Relaxed structures: Pbcn W2C(010) on R-3m Bi(0001)

3 cells of W2C(010) on 4 of Bi(0001), with [100] along [1-210]; the film is strained by +0.6% and −3.9% in the plane and +2.0% along its normal. The learned potential PET-MAD placed the film on the substrate, for up to three pairs of terminations. DFT then relaxed up to 6 Å on each side of the interface, with the rest of the substrate held and the rest of the film rigid, and the same atoms of each slab alone.

The strained slab of Pbcn W2C(010) alone (24 C and 48 W atoms), relaxed in r2SCAN+rVV10:
72
Lattice="4.5237 0 0 0 15.6705 0 0 0 25.6" pbc="T T F"
C 1.771 2.319 7.214
C 1.771 7.542 7.214
C 1.772 12.766 7.214
W 2.708 0.585 7.518
W 0.835 4.053 7.518
W 2.708 5.809 7.518
W 0.835 9.276 7.518
W 2.708 11.032 7.518
W 0.835 14.5 7.518
C 4.034 4.931 8.896
C 4.034 10.154 8.896
C 4.034 15.378 8.896
W 0.689 1.421 8.979
W 2.854 3.217 8.979
W 0.689 6.645 8.979
W 2.854 8.44 8.979
W 0.689 11.868 8.979
W 2.854 13.664 8.979
W 2.871 0.591 10.461
C 4.033 2.319 10.47
W 0.673 4.047 10.461
W 2.871 5.814 10.461
C 4.033 7.542 10.47
W 0.673 9.271 10.461
W 2.871 11.037 10.461
C 4.033 12.766 10.47
W 0.673 14.494 10.461
W 0.615 1.436 12.038
W 2.929 3.203 12.038
C 1.772 4.931 12.046
W 0.615 6.659 12.038
W 2.929 8.426 12.038
C 1.772 10.154 12.046
W 0.615 11.883 12.038
W 2.929 13.65 12.038
C 1.772 15.378 12.046
W 2.932 0.583 13.571
C 1.772 2.32 13.551
W 0.611 4.055 13.57
W 2.932 5.806 13.571
C 1.772 7.543 13.551
W 0.611 9.278 13.57
W 2.932 11.03 13.571
C 1.772 12.767 13.551
W 0.611 14.502 13.57
W 0.666 1.443 15.113
W 2.877 3.197 15.112
C 4.034 4.933 15.123
W 0.666 6.667 15.113
W 2.877 8.421 15.112
C 4.034 10.156 15.123
W 0.666 11.89 15.113
W 2.877 13.645 15.112
C 4.034 15.38 15.123
W 2.881 0.59 16.657
C 4.033 2.319 16.662
W 0.662 4.045 16.655
W 2.881 5.813 16.657
C 4.033 7.542 16.662
W 0.662 9.269 16.655
W 2.881 11.037 16.657
C 4.033 12.766 16.662
W 0.662 14.492 16.655
W 0.804 1.423 18.059
W 2.736 3.212 18.058
W 0.804 6.646 18.059
W 2.736 8.436 18.058
W 0.804 11.87 18.059
W 2.735 13.659 18.058
C 1.772 4.931 18.338
C 1.772 10.154 18.338
C 1.772 15.378 18.338

The interface (24 Bi, 24 C and 48 W atoms), relaxed in r2SCAN+rVV10:
96
Lattice="4.5237 0 0 0 15.6705 0 0 0 38.4" pbc="T T F"
Bi 4.518 2.616 7.613
Bi 2.256 6.534 7.613
Bi 4.518 10.451 7.613
Bi 2.256 14.369 7.613
Bi 4.516 0.007 9.214
Bi 2.254 3.924 9.214
Bi 4.516 7.842 9.214
Bi 2.254 11.76 9.214
Bi 2.259 1.305 11.76
Bi 4.521 5.223 11.76
Bi 2.259 9.14 11.76
Bi 4.521 13.058 11.76
Bi 4.504 2.634 13.371
Bi 2.313 6.536 13.377
Bi 4.521 10.456 13.42
Bi 2.268 14.352 13.399
Bi 0.119 6.981 15.906
Bi 1.442 4.22 15.976
Bi 1.359 12.461 15.958
Bi 1.743 8.789 17.928
Bi 3.585 11.513 17.864
Bi 0.045 2.328 18.086
Bi 3.135 5.603 18.103
Bi 2.12 14.595 18.163
C 1.045 0.518 20.022
C 1.09 10.962 20.031
C 1.039 5.723 20.057
W 4.406 9.362 20.235
W 2.232 2.119 20.258
W 4.39 4.133 20.31
W 2.231 7.324 20.304
W 2.264 12.559 20.289
W 4.408 14.569 20.267
C 1.079 3.096 21.606
C 1.03 8.364 21.593
W 4.416 11.834 21.635
C 1.054 13.582 21.6
W 4.407 1.381 21.657
W 2.224 4.84 21.671
W 4.395 6.638 21.653
W 2.238 10.062 21.65
W 2.237 15.316 21.66
C 3.325 0.508 23.225
W 2.155 2.252 23.238
W 4.498 3.985 23.236
C 3.32 5.736 23.224
W 2.14 7.487 23.237
W 4.489 9.218 23.238
C 3.323 10.966 23.21
W 2.15 12.711 23.227
W 4.495 14.434 23.231
W 4.482 1.381 24.746
C 3.324 3.121 24.728
W 2.159 4.859 24.747
W 4.483 6.61 24.744
C 3.32 8.348 24.727
W 2.162 10.091 24.741
W 4.484 11.83 24.741
C 3.323 13.569 24.724
W 2.165 15.308 24.746
C 1.061 0.513 26.313
W 2.226 2.25 26.311
W 4.421 3.996 26.31
C 1.061 5.736 26.313
W 2.226 7.474 26.311
W 4.421 9.219 26.31
C 1.061 10.96 26.313
W 2.226 12.697 26.311
W 4.421 14.443 26.31
W 4.42 1.368 27.817
C 1.063 3.122 27.825
W 2.223 4.877 27.817
W 4.42 6.591 27.817
C 1.063 8.345 27.825
W 2.223 10.101 27.817
W 4.42 11.815 27.817
C 1.063 13.569 27.825
W 2.223 15.324 27.817
C 3.321 0.509 29.424
W 2.109 2.227 29.437
W 0.009 4.014 29.432
C 3.321 5.732 29.424
W 2.109 7.451 29.437
W 0.009 9.238 29.432
C 3.321 10.956 29.424
W 2.109 12.674 29.437
W 0.009 14.461 29.432
W 4.518 1.526 30.711
W 2.12 4.717 30.708
W 4.518 6.749 30.711
W 2.12 9.941 30.708
W 4.518 11.973 30.711
W 2.12 15.165 30.708
C 3.326 3.126 31.061
C 3.326 8.349 31.061
C 3.326 13.573 31.061

The strained slab of Pbcn W2C(010) alone (24 C and 48 W atoms), relaxed in r2SCAN+rVV10:
72
Lattice="4.5237 0 0 0 15.6705 0 0 0 25.6" pbc="T T F"
C 1.166 0.453 7.285
C 1.166 5.677 7.285
C 1.166 10.9 7.285
W 2.376 2.049 7.623
W 4.48 4.081 7.623
W 2.376 7.273 7.623
W 4.48 9.304 7.623
W 2.376 12.496 7.623
W 4.48 14.528 7.623
W 4.49 1.34 8.886
C 1.166 3.065 8.878
W 2.366 4.79 8.886
W 4.49 6.563 8.886
C 1.166 8.289 8.878
W 2.366 10.014 8.886
W 4.49 11.787 8.886
C 1.166 13.512 8.878
W 2.366 15.237 8.886
C 3.428 0.453 10.482
W 2.248 2.22 10.51
W 0.085 3.91 10.51
C 3.428 5.677 10.482
W 2.248 7.444 10.51
W 0.085 9.133 10.51
C 3.428 10.9 10.482
W 2.248 12.667 10.51
W 0.085 14.357 10.51
W 0.059 1.316 12.027
C 3.428 3.065 12.004
W 2.274 4.814 12.027
W 0.059 6.54 12.027
C 3.428 8.289 12.004
W 2.274 10.038 12.027
W 0.059 11.763 12.027
C 3.428 13.512 12.004
W 2.274 15.261 12.027
C 1.166 0.455 13.588
W 2.331 2.192 13.586
W 0.002 3.937 13.585
C 1.166 5.678 13.588
W 2.331 7.416 13.586
W 0.002 9.161 13.585
C 1.166 10.902 13.588
W 2.331 12.639 13.586
W 0.002 14.384 13.585
W 0.002 1.31 15.092
C 1.168 3.064 15.1
W 2.328 4.819 15.092
W 0.002 6.533 15.092
C 1.168 8.287 15.1
W 2.328 10.043 15.092
W 0.002 11.757 15.092
C 1.168 13.511 15.1
W 2.328 15.266 15.092
C 3.426 0.451 16.699
W 2.214 2.169 16.712
W 0.114 3.956 16.707
C 3.426 5.674 16.699
W 2.214 7.393 16.712
W 0.114 9.18 16.707
C 3.426 10.898 16.699
W 2.214 12.616 16.712
W 0.114 14.403 16.707
W 0.099 1.468 17.986
W 2.225 4.659 17.983
W 0.099 6.691 17.986
W 2.225 9.883 17.983
W 0.099 11.915 17.986
W 2.225 15.106 17.983
C 3.431 3.068 18.336
C 3.431 8.291 18.336
C 3.431 13.515 18.336
